Relaxed point defects in Mg3Sc10N12 (R3)

Each is one defect in a periodic cell, named by the atoms that it adds and removes. Nearby atoms may have rearranged, and its site needn't be the most stable one. Unless it was free, the lattice is the bulk crystal's, which may come from another functional.

One N vacancy (Mg12N47Sc40, net moment 3 μB), relaxed in r2SCAN:
99
Lattice="5.7225 9.9116 0 -17.1674 -9.9116 0 5.7225 3.3039 10.4063" pbc="T T T"
N -12.749 -5.34 0.043
N -7.461 -3.776 0.026
N -8.396 -0.735 0.026
N -0.872 2.983 0.02
N -3.965 3.803 0.046
N 1.313 5.38 0.021
N 3.549 7.668 0.019
N -6.165 1.521 0.051
Sc -13.371 -7.131 1.176
Sc -10.981 -4.658 1.184
Sc -4.282 1.914 1.175
Sc -8.806 -2.454 1.257
Sc -3.301 -0.999 1.346
Sc 0.821 3.478 1.26
Sc -2.265 4.282 1.284
Sc 3.107 5.845 1.271
Sc -0.03 6.495 1.32
Mg -11.882 -1.853 1.409
Sc -6.698 -0.109 1.368
Mg -9.633 0.517 1.41
Mg -1.345 1.353 1.414
N -9.274 -4.327 2.588
N -12.303 -3.645 2.615
N -7.013 -2.023 2.624
N -10.109 -1.268 2.635
N -1.756 -0.513 2.624
N -4.822 0.261 2.553
N -7.85 1.092 2.611
N 0.44 1.797 2.633
N -2.726 2.568 2.612
N 2.659 4.041 2.586
N -0.442 4.858 2.638
N 1.753 7.116 2.625
Sc -7.657 -3.874 3.803
Sc -5.247 -1.365 3.765
Sc 1.458 5.22 3.798
Sc 5.739 9.911 3.833
Sc -10.624 -3.11 3.865
Sc -8.353 -0.815 3.918
Sc -3.102 0.857 3.885
Sc 2.269 2.269 3.877
Sc -0.861 3.076 3.906
Sc 3.491 7.607 3.92
Mg -12.838 -5.231 4.047
Mg -6.213 1.411 4.074
Mg -3.837 3.831 4.052
N -13.211 -7.123 5.23
N -11.012 -4.83 5.225
N -8.788 -2.568 5.18
N -3.542 -1.015 5.184
N -6.581 -0.35 5.219
N -1.32 1.289 5.235
N -4.4 2.036 5.214
N 0.896 3.576 5.188
N -2.125 4.387 5.222
N 2.977 5.873 5.218
N 5.262 8.13 5.234
N 7.494 10.404 5.234
Sc -11.447 -6.604 6.421
Sc -1.862 -0.553 6.422
Sc 0.455 1.874 6.445
Sc 7.127 8.566 6.426
Sc -9.17 -4.327 6.479
Sc -4.882 0.179 6.465
Sc -7.949 1.002 6.487
Sc -2.635 2.511 6.492
Sc 2.623 4.131 6.453
Sc 4.869 6.387 6.502
Mg -7.125 -1.939 6.642
Mg -0.501 4.702 6.633
Mg 1.896 7.144 6.646
N -7.48 -3.819 7.827
N -5.279 -1.53 7.826
N -8.416 -0.754 7.815
N -3.1 0.744 7.785
N -6.183 1.521 7.841
N 2.159 2.288 7.816
N -3.951 3.795 7.839
N 4.405 4.591 7.837
N 1.313 5.323 7.825
N 6.628 6.87 7.783
N 3.576 7.67 7.837
N -0.851 2.96 7.865
Sc -5.733 -3.277 9.024
Sc -4.342 1.978 9.022
Sc 3.851 2.75 9.028
Sc 0.873 3.627 8.981
Sc 6.174 5.188 9.025
Sc -8.839 -2.485 9.054
Sc -3.451 -1.019 9.063
Sc -6.59 -0.218 9.072
Mg -1.495 1.305 9.127
Sc -2.227 4.295 9.089
Sc 3.142 5.853 9.079
Mg 7.649 10.356 9.134
Mg 5.257 8.081 9.217
N -9.271 -4.297 10.39
N -4.824 0.277 10.39
N 2.615 4.015 10.382
